Relaxed point defects in Sr3WO6 (R-3)

Each is one defect in a periodic cell, named by the atoms that it adds and removes. Nearby atoms may have rearranged, and its site needn't be the most stable one. Unless it was free, the lattice is the bulk crystal's, which may come from another functional.

One O vacancy (O47Sr24W8), relaxed in r2SCAN:
79
Lattice="0 0 -11.4792 -9.8275 5.6739 -15.3056 0 11.3478 15.3056" pbc="T T T"
O -8.688 6.892 -20.1
O -9.199 9.876 -18.056
Sr -8.252 7.617 -17.724
Sr -5.799 5.139 -16.809
O -8.232 5.457 -16.481
W -9.803 5.679 -15.361
O -3.271 2.632 -14.48
O -5.482 4.355 -14.51
O -8.178 11.125 -14.5
O -8.837 6.915 -14.226
Sr -7.339 8.854 -13.878
W -4.88 2.846 -13.435
W -9.787 11.349 -13.436
Sr -7.316 5.332 -13.067
O -5.848 7.269 -12.643
O -3.894 4.12 -12.359
O -9.172 9.861 -12.354
O -8.793 12.65 -12.383
O -4.257 7.054 -10.385
O -6.414 8.703 -10.354
O -9.215 15.572 -10.401
Sr -3.335 4.779 -10.061
Sr -8.856 9.035 -10.053
Sr -8.283 13.298 -10.078
Sr -5.817 10.804 -9.162
Sr -0.882 2.266 -9.079
Sr -6.289 6.573 -9.096
O -5.465 4.277 -8.873
O -3.325 2.609 -8.831
O -8.243 11.136 -8.834
W -4.889 2.841 -7.715
W -9.79 11.343 -7.698
O -5.498 10.001 -6.856
O -5.859 7.218 -6.826
O -3.264 8.301 -6.843
O -0.647 1.59 -6.728
O -3.932 4.105 -6.601
O -8.819 12.566 -6.553
Sr -7.291 14.476 -6.277
Sr -2.406 6.038 -6.237
W -4.862 8.52 -5.772
Sr -2.498 2.544 -5.329
Sr -7.342 10.99 -5.326
O -0.935 4.453 -4.999
O -5.849 12.944 -5.024
O -9.063 15.555 -4.817
O -4.248 7.021 -4.703
O -6.479 8.726 -4.707
O -3.888 9.812 -4.727
O -6.439 14.42 -2.756
O -1.508 5.885 -2.724
O -4.324 12.748 -2.749
Sr -3.937 6.222 -2.397
Sr -3.421 10.454 -2.411
Sr -8.855 14.742 -2.443
Sr -1.477 3.723 -1.491
Sr -0.89 7.963 -1.52
Sr -6.41 12.244 -1.505
O -0.546 1.451 -1.204
O -3.337 8.292 -1.168
O -5.498 9.96 -1.142
W -4.878 8.506 -0.03
O -0.946 4.385 0.815
O -0.566 7.18 0.794
O -5.869 12.917 0.795
O -3.916 9.744 1.103
Sr -2.455 11.703 1.432
Sr -2.408 8.178 2.324
O -0.922 10.127 2.617
O -1.562 5.906 2.937
O -4.291 12.691 2.946
O -6.51 14.425 2.911
O -1.517 11.57 4.909
Sr -3.949 11.886 5.238
Sr -1.456 9.429 6.228
O -0.548 7.138 6.493
O -1.051 10.028 8.558
W -0.095 11.378 9.671
O -1.785 11.602 10.568
